Relaxed structures: Al0.1875Ga0.8125As/In0.25Ga0.75As0.0625P0.9375 on GaAs(001)

Each layer is strained to the substrate's lattice, and an alloy is one quasirandom cell.

Bulk In0.25Ga0.75As0.0625P0.9375, strained in its (001) plane (1 As, 12 Ga, 4 In and 15 P atoms), relaxed in r2SCAN+rVV10:
32
Lattice="7.9917 0 0 0 7.9917 0 0 0 10.949" pbc="T T T"
Ga 4.008 4.008 0.716
In 7.977 4.017 0.706
In 0.031 7.971 0.669
Ga 3.979 7.974 0.688
P 2.094 0 2.137
P 2.103 3.996 2.112
P 5.887 4.008 2.135
As 5.912 7.981 2.164
Ga 2.05 2.017 3.449
Ga 2.053 5.976 3.445
Ga 5.947 2.06 3.489
Ga 5.95 5.934 3.483
P 0.009 2.098 4.723
P 7.991 5.895 4.696
P 4.006 5.987 4.827
P 3.99 2.004 4.852
Ga 4.001 4.012 6.148
Ga 7.982 4.014 6.132
Ga 4.01 7.975 6.145
In 7.969 7.977 6.135
P 2.007 4.089 7.42
P 5.974 3.997 7.5
P 2.103 7.896 7.502
P 5.881 0.003 7.583
In 2.047 2.022 8.86
Ga 5.933 2.014 8.873
Ga 2.05 5.968 8.851
Ga 5.944 5.98 8.866
P 0.009 5.984 10.076
P 7.893 2.008 10.16
P 3.99 5.971 10.279
P 4.08 2.014 10.363

A superlattice of the two layers (4 Al, 26 As, 38 Ga, 6 In and 22 P atoms), relaxed in r2SCAN:
96
Lattice="7.9917 0 0 0 7.9917 0 0 0 33.3931" pbc="T T T"
Al 0.008 0.004 0.673
Ga 3.995 0.004 0.72
Ga 0.02 3.992 0.682
Ga 3.984 3.992 0.739
As 1.988 0.003 2.112
As 6.01 0.002 2.101
As 1.989 3.992 2.135
As 6.01 3.994 2.107
Ga 1.996 1.994 3.534
Ga 5.999 1.998 3.521
Ga 1.996 5.998 3.529
Ga 5.999 5.994 3.518
As 4 1.997 4.938
As 7.99 1.995 4.945
As 4 5.994 4.935
As 7.991 5.996 4.942
Al -0.001 -0.001 6.348
Al 0 3.996 6.344
Ga 3.998 -0.001 6.356
Ga 3.997 3.996 6.354
As 1.993 0 7.762
As 6 0 7.762
As 1.994 3.996 7.759
As 5.999 3.996 7.76
Ga 1.996 2 9.176
Ga 5.995 1.999 9.174
Ga 1.996 5.992 9.176
Ga 5.995 5.993 9.174
As 3.997 1.997 10.575
As 7.99 1.995 10.601
As 3.997 5.995 10.575
As 7.99 5.996 10.601
Ga 3.996 0 11.984
Al 7.989 -0.001 12.022
Ga 3.999 3.996 11.976
Ga 7.986 3.997 12.016
As 5.97 -0.001 13.417
As 2.023 3.997 13.397
As 5.966 3.997 13.42
As 2.019 7.991 13.411
Ga 2.041 2.006 14.813
Ga 5.944 1.995 14.835
Ga 2.04 5.986 14.816
Ga 5.946 5.996 14.837
As 0.007 2.008 16.13
As 0.007 5.983 16.137
As 3.98 2 16.315
As 3.982 5.992 16.321
In 0.049 0.004 17.74
Ga 3.946 0.004 17.754
In 0.003 3.992 17.775
Ga 3.987 3.992 17.755
P 2.09 0.004 19.226
As 5.905 0.011 19.201
P 2.109 3.994 19.187
P 5.879 3.986 19.168
Ga 2.052 2.02 20.527
Ga 5.944 5.933 20.51
Ga 2.053 5.974 20.515
Ga 5.942 2.061 20.553
P 7.979 5.894 21.745
P 0.004 2.1 21.786
P 3.992 2.005 21.92
P 4.014 5.986 21.879
Ga 4.004 4.015 23.205
Ga 7.977 4.017 23.188
Ga 4.012 7.972 23.203
In 7.965 7.975 23.191
P 2.006 4.091 24.472
P 5.879 0.002 24.642
P 5.973 3.998 24.556
P 2.102 7.894 24.557
In 2.049 2.025 25.917
Ga 5.933 2.017 25.929
Ga 2.05 5.965 25.906
Ga 5.943 5.977 25.921
P 0.008 5.982 27.124
P 7.892 2.009 27.215
P 3.991 5.964 27.336
P 4.083 2.022 27.424
Ga 4.015 4.013 28.743
In 7.976 4.021 28.708
In 0.028 7.967 28.664
Ga 3.983 7.972 28.682
P 2.091 3.999 30.123
P 2.098 7.989 30.115
P 5.906 4.018 30.166
As 5.911 7.97 30.16
Ga 2.042 2 31.432
Ga 2.043 5.991 31.441
Ga 5.966 2.043 31.483
Ga 5.966 5.948 31.524
P 0.019 2.004 32.741
P 3.991 2.007 32.814
P 0.025 5.988 32.758
P 3.983 5.985 32.832
